Relaxed structures from a DFT study of Cl on Cu's site at the coherent twin boundary on (111) in Cu (Fm-3m)

They can include metastable forms and reference structures, such as a clean host or a free molecule. Learned potentials proposed many of the starting structures, and made any amorphous part.

A guest at one site (ClCu191), relaxed in r2SCAN:
192
Lattice="7.5852 -4.3793 0 0 8.7586 0 0 0 33.0426" pbc="T T T"
Cu 5.057 -2.92 2.035
Cu 1.264 -0.731 2.032
Cu 3.792 -0.731 2.032
Cu 6.317 -0.728 2.034
Cu -0.001 1.46 2.032
Cu 2.528 1.46 2.027
Cu 5.057 1.46 2.032
Cu 1.263 3.65 2.032
Cu 3.794 3.65 2.032
Cu 6.325 3.652 2.034
Cu 0 5.839 2.035
Cu 2.528 5.835 2.034
Cu 6.321 -3.648 4.1
Cu 5.055 -1.461 4.1
Cu 7.572 -1.452 4.081
Cu 1.261 0.728 4.088
Cu 3.796 0.728 4.088
Cu 6.321 0.732 4.1
Cu 2.528 2.923 4.088
Cu 5.07 2.927 4.081
Cu 1.263 5.109 4.1
Cu 3.794 5.109 4.1
Cu 0.001 7.298 4.1
Cu 2.528 7.284 4.081
Cu 2.528 -0.044 6.1
Cu 1.226 2.211 6.1
Cu 3.83 2.211 6.1
Cu 6.317 -2.188 6.165
Cu 5.059 -0.001 6.167
Cu 7.582 0.003 6.165
Cu 6.325 2.191 6.165
Cu 2.528 4.381 6.167
Cu 5.06 4.382 6.165
Cu 7.583 4.378 6.167
Cu 1.263 6.565 6.165
Cu 3.793 6.565 6.165
Cu 5.057 -2.92 8.255
Cu 7.512 -2.912 8.255
Cu 3.823 -0.797 8.255
Cu 6.315 -0.726 8.255
Cl 2.528 1.46 8.255
Cu 5.13 1.467 8.255
Cu 1.221 3.709 8.255
Cu 3.835 3.709 8.255
Cu 6.327 3.653 8.255
Cu 0 5.839 8.255
Cu 2.528 5.832 8.255
Cu 1.234 7.962 8.255
Cu 6.317 -2.188 10.346
Cu 5.059 -0.001 10.343
Cu 7.582 0.003 10.346
Cu 6.325 2.191 10.346
Cu 2.528 4.381 10.343
Cu 5.06 4.382 10.346
Cu 7.583 4.378 10.343
Cu 1.263 6.565 10.346
Cu 3.793 6.565 10.346
Cu 2.528 -0.044 10.41
Cu 1.226 2.211 10.41
Cu 3.83 2.211 10.41
Cu 6.321 -3.648 12.411
Cu 5.055 -1.461 12.411
Cu 7.572 -1.452 12.429
Cu 1.261 0.728 12.422
Cu 3.796 0.728 12.422
Cu 6.321 0.732 12.411
Cu 2.528 2.923 12.422
Cu 5.07 2.927 12.429
Cu 1.263 5.109 12.411
Cu 3.794 5.109 12.411
Cu 0.001 7.298 12.411
Cu 2.528 7.284 12.429
Cu 5.057 -2.92 14.476
Cu 1.264 -0.731 14.478
Cu 3.792 -0.731 14.478
Cu 6.317 -0.728 14.476
Cu -0.001 1.46 14.478
Cu 2.528 1.46 14.483
Cu 5.057 1.46 14.478
Cu 1.263 3.65 14.478
Cu 3.794 3.65 14.478
Cu 6.325 3.652 14.476
Cu 0 5.839 14.476
Cu 2.528 5.835 14.476
Cu 6.32 -2.188 16.536
Cu 0.001 0 16.537
Cu 2.528 -0.001 16.538
Cu 5.056 0 16.537
Cu 7.584 0 16.536
Cu 1.263 2.19 16.538
Cu 3.793 2.19 16.538
Cu 6.322 2.191 16.536
Cu 2.528 4.378 16.537
Cu 5.058 4.379 16.536
Cu 1.265 6.568 16.536
Cu 3.792 6.568 16.536
Cu 6.321 -3.649 18.595
Cu 2.528 -1.461 18.596
Cu 5.056 -1.46 18.595
Cu 1.264 0.73 18.596
Cu 3.793 0.73 18.596
Cu 6.321 0.731 18.595
Cu -0.001 2.92 18.596
Cu 2.528 2.92 18.596
Cu 5.058 2.92 18.596
Cu 1.264 5.109 18.595
Cu 3.793 5.109 18.595
Cu 0.001 7.298 18.595
Cu 5.057 -2.92 20.655
Cu 1.264 -0.73 20.655
Cu 3.793 -0.73 20.655
Cu 6.321 -0.73 20.654
Cu 0 1.46 20.655
Cu 2.528 1.46 20.654
Cu 5.057 1.46 20.655
Cu 1.264 3.65 20.655
Cu 3.793 3.65 20.655
Cu 6.321 3.649 20.654
Cu 0 5.839 20.655
Cu 2.528 5.839 20.654
Cu 3.792 -2.19 22.713
Cu 6.321 -2.189 22.713
Cu 2.528 -0.001 22.712
Cu 5.058 -0.001 22.713
Cu 1.264 2.19 22.712
Cu 3.793 2.19 22.712
Cu 6.321 2.19 22.713
Cu 0 4.379 22.713
Cu 2.528 4.381 22.713
Cu 5.057 4.379 22.713
Cu 7.584 4.379 22.713
Cu 1.265 6.569 22.713
Cu 6.321 -3.649 24.776
Cu 2.528 -1.46 24.776
Cu 5.057 -1.46 24.776
Cu 1.264 0.73 24.776
Cu 3.793 0.73 24.776
Cu 6.321 0.73 24.776
Cu 0 2.92 24.776
Cu 2.528 2.92 24.776
Cu 5.057 2.92 24.776
Cu 1.264 5.109 24.776
Cu 3.793 5.109 24.776
Cu 0 7.298 24.776
Cu 3.792 -2.19 26.84
Cu 6.321 -2.189 26.84
Cu 2.528 -0.001 26.841
Cu 5.058 -0.001 26.84
Cu 1.264 2.19 26.841
Cu 3.793 2.19 26.841
Cu 6.321 2.19 26.84
Cu 0 4.379 26.84
Cu 2.528 4.381 26.84
Cu 5.057 4.379 26.84
Cu 7.584 4.379 26.84
Cu 1.265 6.569 26.84
Cu 5.057 -2.92 28.898
Cu 1.264 -0.73 28.898
Cu 3.793 -0.73 28.898
Cu 6.321 -0.73 28.899
Cu 0 1.46 28.898
Cu 2.528 1.46 28.899
Cu 5.057 1.46 28.898
Cu 1.264 3.65 28.898
Cu 3.793 3.65 28.898
Cu 6.321 3.649 28.899
Cu 0 5.839 28.898
Cu 2.528 5.839 28.899
Cu 6.321 -3.649 30.958
Cu 2.528 -1.461 30.957
Cu 5.056 -1.46 30.958
Cu 1.264 0.73 30.956
Cu 3.793 0.73 30.956
Cu 6.321 0.731 30.958
Cu -0.001 2.92 30.957
Cu 2.528 2.92 30.956
Cu 5.058 2.92 30.957
Cu 1.264 5.109 30.958
Cu 3.793 5.109 30.958
Cu 0.001 7.298 30.958
Cu 6.32 -2.188 33.017
Cu 0.001 0 33.016
Cu 2.528 -0.001 33.015
Cu 5.056 0 33.016
Cu 7.584 0 33.017
Cu 1.263 2.19 33.015
Cu 3.793 2.19 33.015
Cu 6.322 2.191 33.017
Cu 2.528 4.378 33.016
Cu 5.058 4.379 33.017
Cu 1.265 6.568 33.017
Cu 3.792 6.568 33.017

A guest at one site (ClCu191), relaxed in r2SCAN:
192
Lattice="7.5852 -4.3793 0 0 8.7586 0 0 0 33.0426" pbc="T T T"
Cu 5.042 -2.911 2.016
Cu 1.267 -0.732 2.023
Cu 3.794 -0.728 2.035
Cu 6.319 -0.73 2.035
Cu 0 1.463 2.023
Cu 2.543 1.468 2.016
Cu 5.058 1.458 2.035
Cu 1.266 3.65 2.035
Cu 6.318 3.648 2.023
Cu 3.792 3.651 2.035
Cu 0 5.822 2.016
Cu 2.528 5.837 2.035
Cu 6.286 -3.629 4.035
Cu 1.299 0.75 4.035
Cu 0 7.258 4.035
Cu 2.531 -1.461 4.1
Cu 5.055 -1.458 4.101
Cu 3.795 0.73 4.101
Cu 6.32 0.728 4.101
Cu 0 2.923 4.1
Cu 2.53 2.922 4.101
Cu 5.054 2.918 4.1
Cu 1.265 5.107 4.101
Cu 3.79 5.109 4.101
Cu 3.791 -2.188 6.186
Cu 6.284 -2.131 6.183
Cu 2.598 0.003 6.183
Cu 5.057 0 6.185
Cu 6.288 2.128 6.183
Cu 1.301 2.249 6.183
Cu 3.795 2.191 6.186
Cu 0 4.377 6.186
Cu 2.528 4.379 6.185
Cu 4.987 4.382 6.183
Cu 1.297 6.507 6.183
Cl 0 0 6.258
Cu 5.047 -2.914 8.282
Cu 1.306 -0.754 8.349
Cu 3.796 -0.726 8.273
Cu 6.316 -0.729 8.273
Cu 0 1.508 8.349
Cu 2.538 1.465 8.282
Cu 5.058 1.455 8.273
Cu 6.279 3.625 8.349
Cu 1.269 3.65 8.273
Cu 3.789 3.653 8.273
Cu 0 5.828 8.282
Cu 2.527 5.835 8.273
Cu 5.057 0 10.346
Cu 2.528 4.379 10.346
Cu 3.783 -2.184 10.352
Cu 6.309 -2.189 10.358
Cu 0 0 10.358
Cu 2.535 0.01 10.358
Cu 1.276 2.191 10.358
Cu 3.802 2.195 10.352
Cu 6.326 2.179 10.358
Cu 0 4.368 10.352
Cu 5.05 4.389 10.358
Cu 1.259 6.558 10.358
Cu 6.321 -3.65 12.418
Cu 2.525 -1.458 12.412
Cu 5.056 -1.459 12.411
Cu 1.264 0.73 12.418
Cu 3.793 0.73 12.411
Cu 6.321 0.729 12.411
Cu 0 2.916 12.412
Cu 2.529 2.92 12.411
Cu 5.06 2.921 12.412
Cu 1.264 5.108 12.411
Cu 3.792 5.11 12.411
Cu 0 7.299 12.418
Cu 5.056 -2.919 14.473
Cu 1.264 -0.73 14.476
Cu 3.792 -0.73 14.47
Cu 6.322 -0.73 14.47
Cu 0 1.46 14.476
Cu 2.529 1.46 14.473
Cu 5.056 1.46 14.47
Cu 1.264 3.65 14.47
Cu 3.793 3.649 14.47
Cu 6.321 3.649 14.476
Cu 0 5.838 14.473
Cu 2.529 5.839 14.47
Cu 3.792 -2.189 16.531
Cu 6.32 -2.189 16.531
Cu 0 0 16.534
Cu 2.53 0 16.531
Cu 5.057 0 16.53
Cu 1.265 2.191 16.531
Cu 3.793 2.19 16.531
Cu 6.32 2.189 16.531
Cu 0 4.379 16.531
Cu 2.528 4.379 16.53
Cu 5.055 4.379 16.531
Cu 1.265 6.568 16.531
Cu 6.32 -3.649 18.59
Cu 2.529 -1.46 18.59
Cu 5.056 -1.459 18.59
Cu 1.265 0.73 18.59
Cu 3.793 0.73 18.59
Cu 6.321 0.729 18.59
Cu 0 2.92 18.59
Cu 2.529 2.92 18.59
Cu 5.056 2.919 18.59
Cu 1.264 5.109 18.59
Cu 3.792 5.109 18.59
Cu 0 7.298 18.59
Cu 5.056 -2.919 20.648
Cu 1.264 -0.73 20.648
Cu 3.793 -0.73 20.65
Cu 6.321 -0.729 20.65
Cu 0 1.46 20.648
Cu 2.529 1.46 20.648
Cu 5.056 1.46 20.65
Cu 1.264 3.65 20.65
Cu 3.792 3.649 20.65
Cu 6.321 3.649 20.648
Cu 0 5.838 20.648
Cu 2.529 5.839 20.65
Cu 3.793 -2.19 22.707
Cu 6.321 -2.19 22.707
Cu 0 0 22.708
Cu 2.529 0 22.707
Cu 5.057 0 22.708
Cu 1.265 2.19 22.707
Cu 3.792 2.189 22.707
Cu 6.321 2.189 22.707
Cu 0 4.38 22.707
Cu 2.528 4.379 22.708
Cu 5.057 4.38 22.707
Cu 1.264 6.569 22.707
Cu 6.32 -3.649 24.771
Cu 2.53 -1.46 24.77
Cu 5.056 -1.46 24.771
Cu 1.265 0.73 24.771
Cu 3.793 0.73 24.771
Cu 6.321 0.73 24.771
Cu 0 2.921 24.77
Cu 2.529 2.919 24.771
Cu 5.056 2.919 24.77
Cu 1.264 5.109 24.771
Cu 3.793 5.11 24.771
Cu 0 7.298 24.771
Cu 3.793 -2.19 26.836
Cu 6.321 -2.189 26.834
Cu 0 0 26.834
Cu 2.529 0 26.834
Cu 5.057 0 26.834
Cu 1.264 2.19 26.834
Cu 3.792 2.19 26.836
Cu 6.321 2.189 26.834
Cu 0 4.38 26.836
Cu 2.528 4.379 26.834
Cu 5.056 4.379 26.834
Cu 1.264 6.569 26.834
Cu 5.056 -2.919 28.892
Cu 1.264 -0.73 28.891
Cu 3.793 -0.729 28.893
Cu 6.32 -0.73 28.893
Cu 0 1.46 28.891
Cu 2.529 1.46 28.892
Cu 5.057 1.459 28.893
Cu 1.265 3.649 28.893
Cu 3.792 3.65 28.893
Cu 6.321 3.649 28.891
Cu 0 5.838 28.892
Cu 2.528 5.839 28.893
Cu 6.32 -3.649 30.95
Cu 2.527 -1.459 30.951
Cu 5.055 -1.46 30.952
Cu 1.265 0.73 30.95
Cu 3.793 0.731 30.952
Cu 6.322 0.729 30.952
Cu 0 2.918 30.951
Cu 2.53 2.919 30.952
Cu 5.058 2.92 30.951
Cu 1.263 5.108 30.952
Cu 3.792 5.11 30.952
Cu 0 7.298 30.95
Cu 3.788 -2.187 33.011
Cu 6.32 -2.189 33.011
Cu 0 0 33.005
Cu 2.529 0.001 33.011
Cu 5.057 0 33.011
Cu 1.265 2.19 33.011
Cu 3.797 2.192 33.011
Cu 6.321 2.189 33.011
Cu 0 4.374 33.011
Cu 2.528 4.379 33.011
Cu 5.056 4.38 33.011
Cu 1.264 6.568 33.011

A guest at one site (ClCu191), relaxed in r2SCAN:
192
Lattice="7.5852 -4.3793 0 0 8.7586 0 0 0 33.0426" pbc="T T T"
Cu 7.547 -2.898 1.968
Cu 3.798 -0.733 2.035
Cu 6.32 -0.727 2.038
Cu 2.566 1.482 1.968
Cu 5.06 1.459 2.038
Cu 7.583 1.458 2.038
Cu 6.316 3.646 2.035
Cu 1.264 3.655 2.035
Cu 3.793 3.652 2.038
Cu 2.531 5.837 2.038
Cu 5.054 5.838 2.038
Cu 1.264 7.985 1.968
Cu 5.056 -1.459 4.123
Cu 7.549 -1.399 4.122
Cl 1.264 0.73 4.132
Cu 3.863 0.73 4.122
Cu 6.321 0.73 4.123
Cu 5.057 2.92 4.123
Cu 7.55 2.858 4.122
Cu 2.564 2.981 4.122
Cu 1.264 5.108 4.123
Cu 3.793 5.109 4.123
Cu 6.25 5.11 4.122
Cu 2.563 7.237 4.122
Cu 6.315 -2.186 6.209
Cu 5.06 0.001 6.207
Cu 7.583 0.002 6.207
Cu 3.799 2.193 6.209
Cu 6.321 2.187 6.207
Cu 2.531 4.381 6.207
Cu 5.054 4.381 6.207
Cu 1.264 6.562 6.209
Cu 3.793 6.566 6.207
Cu 2.567 -0.023 6.276
Cu 1.264 2.235 6.276
Cu 7.546 4.357 6.276
Cu 7.581 -2.917 8.291
Cu 3.806 -0.737 8.299
Cu 6.321 -0.727 8.279
Cu 2.532 1.462 8.291
Cu 5.059 1.458 8.279
Cu 7.583 1.458 8.279
Cu 6.308 3.642 8.299
Cu 1.264 3.665 8.299
Cu 3.793 3.652 8.279
Cu 2.531 5.838 8.279
Cu 5.054 5.838 8.279
Cu 1.264 8.024 8.291
Cu 6.32 -2.189 10.346
Cu 3.794 2.19 10.346
Cu 1.264 6.568 10.346
Cu 0 0 10.355
Cu 2.528 0 10.355
Cu 5.056 0.003 10.351
Cu 7.583 -0.002 10.351
Cu 1.264 2.19 10.355
Cu 6.324 2.189 10.351
Cu 2.531 4.377 10.351
Cu 5.057 4.382 10.351
Cu 3.79 6.568 10.351
Cu 6.322 -3.648 12.41
Cu 5.056 -1.459 12.406
Cu 7.584 -1.461 12.41
Cu 1.264 0.73 12.413
Cu 3.792 0.731 12.41
Cu 6.321 0.73 12.407
Cu 2.529 2.918 12.41
Cu 5.058 2.92 12.406
Cu 1.264 5.108 12.406
Cu 3.793 5.109 12.407
Cu 0.001 7.299 12.41
Cu 2.527 7.299 12.41
Cu 5.056 -2.919 14.467
Cu 1.264 -0.73 14.47
Cu 3.793 -0.73 14.467
Cu 6.321 -0.73 14.467
Cu 0 1.46 14.47
Cu 2.529 1.46 14.47
Cu 5.057 1.46 14.467
Cu 1.264 3.65 14.467
Cu 3.793 3.65 14.467
Cu 6.321 3.649 14.467
Cu 0 5.839 14.467
Cu 2.528 5.839 14.467
Cu 3.793 -2.19 16.526
Cu 6.321 -2.189 16.526
Cu 2.529 -0.001 16.527
Cu 5.057 0 16.526
Cu 1.264 2.191 16.527
Cu 3.793 2.19 16.526
Cu 6.321 2.189 16.526
Cu 0 4.38 16.526
Cu 2.528 4.38 16.526
Cu 5.056 4.379 16.526
Cu 7.584 4.379 16.527
Cu 1.264 6.569 16.526
Cu 6.32 -3.649 18.585
Cu 5.057 -1.46 18.585
Cu 7.584 -1.459 18.585
Cu 1.264 0.73 18.585
Cu 3.794 0.73 18.585
Cu 6.321 0.73 18.586
Cu 2.529 2.92 18.585
Cu 5.057 2.919 18.585
Cu 1.264 5.109 18.585
Cu 3.793 5.109 18.586
Cu 0 7.298 18.585
Cu 2.528 7.298 18.585
Cu 5.057 -2.919 20.644
Cu 1.264 -0.73 20.644
Cu 3.793 -0.73 20.644
Cu 6.32 -0.73 20.644
Cu 0 1.46 20.644
Cu 2.529 1.46 20.644
Cu 5.057 1.46 20.644
Cu 1.264 3.65 20.644
Cu 3.793 3.649 20.644
Cu 6.321 3.649 20.644
Cu 0 5.839 20.644
Cu 2.528 5.839 20.644
Cu 3.793 -2.19 22.702
Cu 6.32 -2.189 22.702
Cu 0 0 22.702
Cu 2.529 0 22.702
Cu 5.057 0 22.702
Cu 1.264 2.19 22.702
Cu 3.794 2.19 22.702
Cu 6.321 2.19 22.702
Cu 0 4.38 22.702
Cu 2.528 4.38 22.702
Cu 5.057 4.379 22.702
Cu 1.264 6.568 22.702
Cu 6.321 -3.649 24.765
Cu 2.528 -1.46 24.765
Cu 5.056 -1.46 24.767
Cu 1.264 0.73 24.766
Cu 3.793 0.73 24.765
Cu 6.321 0.73 24.765
Cu 0 2.92 24.765
Cu 2.529 2.92 24.765
Cu 5.057 2.92 24.767
Cu 1.264 5.109 24.767
Cu 3.793 5.109 24.765
Cu 0 7.298 24.765
Cu 3.792 -2.19 26.83
Cu 6.32 -2.189 26.829
Cu 0 0 26.828
Cu 2.529 0 26.828
Cu 5.057 0.001 26.83
Cu 1.264 2.19 26.828
Cu 3.793 2.19 26.829
Cu 6.322 2.189 26.83
Cu -0.001 4.379 26.83
Cu 2.529 4.379 26.83
Cu 5.057 4.38 26.83
Cu 1.264 6.568 26.829
Cu 5.056 -2.918 28.888
Cu 1.264 -0.731 28.886
Cu 3.791 -0.729 28.887
Cu 6.319 -0.73 28.888
Cu -0.001 1.46 28.886
Cu 2.529 1.46 28.886
Cu 5.057 1.461 28.888
Cu 1.264 3.648 28.887
Cu 3.794 3.649 28.888
Cu 6.322 3.65 28.887
Cu 0.001 5.838 28.888
Cu 2.527 5.838 28.888
Cu 6.32 -3.649 30.946
Cu 5.052 -1.457 30.947
Cu 7.584 -1.459 30.946
Cu 1.264 0.73 30.941
Cu 3.793 0.731 30.946
Cu 6.321 0.73 30.946
Cu 2.53 2.92 30.946
Cu 5.061 2.922 30.947
Cu 1.264 5.104 30.947
Cu 3.793 5.109 30.946
Cu 0 7.298 30.946
Cu 2.528 7.298 30.946
Cu 6.307 -2.181 32.994
Cu 2.532 -0.002 33
Cu 5.058 0.002 33.012
Cu 7.583 0 33.012
Cu 1.264 2.194 33
Cu 3.807 2.198 32.994
Cu 6.322 2.188 33.012
Cu 2.531 4.379 33.012
Cu 5.056 4.381 33.012
Cu 7.582 4.377 33
Cu 1.264 6.552 32.994
Cu 3.791 6.567 33.012

A guest at one site (ClCu191), relaxed in r2SCAN:
192
Lattice="7.5852 -4.3793 0 0 8.7586 0 0 0 33.0426" pbc="T T T"
Cu 5.057 -2.92 2.059
Cu 7.514 -2.92 2.059
Cu 3.828 -0.791 2.059
Cu 6.321 -0.73 2.059
Cl 2.528 1.46 2.058
Cu 5.127 1.46 2.059
Cu 6.321 3.649 2.059
Cu 1.229 3.711 2.059
Cu 3.828 3.711 2.059
Cu 0 5.839 2.059
Cu 2.528 5.839 2.059
Cu 1.229 7.968 2.059
Cu 6.318 -3.648 4.144
Cu 5.057 -1.463 4.144
Cu 7.58 -1.457 4.146
Cu 6.324 0.731 4.144
Cu 5.062 2.923 4.146
Cu 1.262 5.111 4.144
Cu 3.795 5.111 4.144
Cu -0.001 7.296 4.144
Cu 2.528 7.292 4.146
Cu 1.226 0.708 4.213
Cu 3.831 0.708 4.213
Cu 2.528 2.964 4.213
Cu 3.795 -2.19 6.211
Cu 6.32 -2.192 6.211
Cu 2.528 -0.004 6.223
Cu 5.071 -0.008 6.229
Cu 1.261 2.192 6.223
Cu 3.796 2.192 6.223
Cu 6.322 2.188 6.211
Cu 0.001 4.381 6.211
Cu 2.528 4.396 6.229
Cu 5.056 4.381 6.211
Cu 7.571 4.371 6.229
Cu 1.262 6.569 6.211
Cu 5.057 -2.92 8.282
Cu 1.263 -0.73 8.282
Cu 3.793 -0.73 8.282
Cu 6.325 -0.732 8.28
Cu -0.001 1.459 8.282
Cu 2.528 1.46 8.288
Cu 5.057 1.459 8.282
Cu 6.317 3.647 8.28
Cu 1.264 3.65 8.282
Cu 3.792 3.65 8.282
Cu 0 5.839 8.282
Cu 2.528 5.844 8.28
Cu 3.792 -2.19 10.345
Cu 6.321 -2.189 10.345
Cu 0 0 10.345
Cu 2.528 -0.001 10.348
Cu 5.057 0 10.345
Cu 1.263 2.19 10.348
Cu 3.794 2.19 10.348
Cu 6.321 2.19 10.345
Cu -0.001 4.379 10.345
Cu 2.528 4.38 10.345
Cu 5.057 4.379 10.345
Cu 1.264 6.568 10.345
Cu 6.321 -3.649 12.403
Cu 5.056 -1.46 12.403
Cu 7.584 -1.459 12.404
Cu 1.264 0.73 12.405
Cu 3.793 0.73 12.405
Cu 6.321 0.73 12.403
Cu 2.528 2.92 12.405
Cu 5.058 2.92 12.404
Cu 1.264 5.109 12.403
Cu 3.793 5.109 12.403
Cu 0.001 7.299 12.403
Cu 2.528 7.298 12.404
Cu 5.057 -2.92 14.463
Cu 1.264 -0.73 14.463
Cu 3.793 -0.73 14.463
Cu 6.321 -0.73 14.461
Cu 0 1.46 14.463
Cu 2.528 1.46 14.463
Cu 5.057 1.46 14.463
Cu 1.264 3.65 14.463
Cu 3.793 3.65 14.463
Cu 6.321 3.65 14.461
Cu 0 5.839 14.463
Cu 2.528 5.839 14.461
Cu 3.792 -2.19 16.521
Cu 6.321 -2.189 16.521
Cu 2.528 -0.001 16.521
Cu 5.058 -0.001 16.521
Cu 1.264 2.19 16.521
Cu 3.793 2.19 16.521
Cu 6.321 2.19 16.521
Cu -0.001 4.379 16.521
Cu 2.528 4.38 16.521
Cu 5.057 4.379 16.521
Cu 7.584 4.379 16.521
Cu 1.265 6.568 16.521
Cu 6.321 -3.65 18.58
Cu 2.528 -1.461 18.58
Cu 5.057 -1.46 18.58
Cu 1.264 0.73 18.58
Cu 3.793 0.73 18.58
Cu 6.321 0.73 18.58
Cu -0.001 2.92 18.58
Cu 2.528 2.92 18.58
Cu 5.057 2.92 18.58
Cu 1.264 5.109 18.58
Cu 3.792 5.109 18.58
Cu 0 7.299 18.58
Cu 5.057 -2.92 20.637
Cu 7.584 -2.919 20.639
Cu 3.793 -0.731 20.639
Cu 6.321 -0.73 20.638
Cu 2.528 1.46 20.64
Cu 5.058 1.46 20.639
Cu 6.321 3.65 20.638
Cu 1.263 3.65 20.639
Cu 3.793 3.65 20.639
Cu 0 5.839 20.637
Cu 2.528 5.839 20.638
Cu 1.264 8.028 20.639
Cu 6.32 -2.189 22.696
Cu 0 0 22.697
Cu 2.528 -0.001 22.697
Cu 5.057 0 22.697
Cu 7.584 0 22.696
Cu 1.263 2.19 22.697
Cu 3.793 2.19 22.697
Cu 6.322 2.19 22.696
Cu 2.528 4.379 22.697
Cu 5.058 4.38 22.696
Cu 1.264 6.568 22.696
Cu 3.792 6.568 22.696
Cu 6.321 -3.648 24.761
Cu 5.056 -1.46 24.761
Cu 7.584 -1.459 24.76
Cu 1.264 0.73 24.759
Cu 3.792 0.73 24.759
Cu 6.321 0.731 24.761
Cu 2.528 2.919 24.759
Cu 5.058 2.92 24.76
Cu 1.263 5.108 24.761
Cu 3.793 5.108 24.761
Cu 0.001 7.299 24.761
Cu 2.528 7.297 24.76
Cu 6.32 -2.188 26.825
Cu 0.001 0.001 26.823
Cu 2.528 -0.001 26.822
Cu 5.055 0.001 26.823
Cu 7.584 0 26.825
Cu 1.263 2.19 26.822
Cu 3.793 2.19 26.822
Cu 6.322 2.191 26.825
Cu 2.528 4.378 26.823
Cu 5.058 4.379 26.825
Cu 1.265 6.568 26.825
Cu 3.792 6.568 26.825
Cu 5.057 -2.92 28.882
Cu 7.584 -2.919 28.882
Cu 3.792 -0.731 28.882
Cu 6.316 -0.727 28.883
Cu 2.528 1.46 28.876
Cu 5.058 1.461 28.882
Cu 1.263 3.65 28.882
Cu 3.794 3.65 28.882
Cu 6.326 3.652 28.883
Cu 0 5.839 28.882
Cu 2.528 5.834 28.883
Cu 1.264 8.027 28.882
Cu 6.32 -3.647 30.948
Cu 5.056 -1.462 30.948
Cu 7.571 -1.451 30.93
Cu 1.261 0.728 30.936
Cu 3.796 0.728 30.936
Cu 6.322 0.732 30.948
Cu 2.528 2.923 30.936
Cu 5.071 2.928 30.93
Cu 1.262 5.109 30.948
Cu 3.795 5.109 30.948
Cu 0.001 7.297 30.948
Cu 2.528 7.282 30.93
Cu 2.528 -0.044 32.947
Cu 1.226 2.212 32.947
Cu 3.831 2.212 32.947
Cu 3.795 -2.192 33.016
Cu 6.318 -2.191 33.016
Cu 5.062 -0.003 33.013
Cu 6.324 2.189 33.016
Cu -0.001 4.382 33.016
Cu 2.528 4.386 33.013
Cu 5.057 4.382 33.016
Cu 7.58 4.376 33.013
Cu 1.262 6.567 33.016
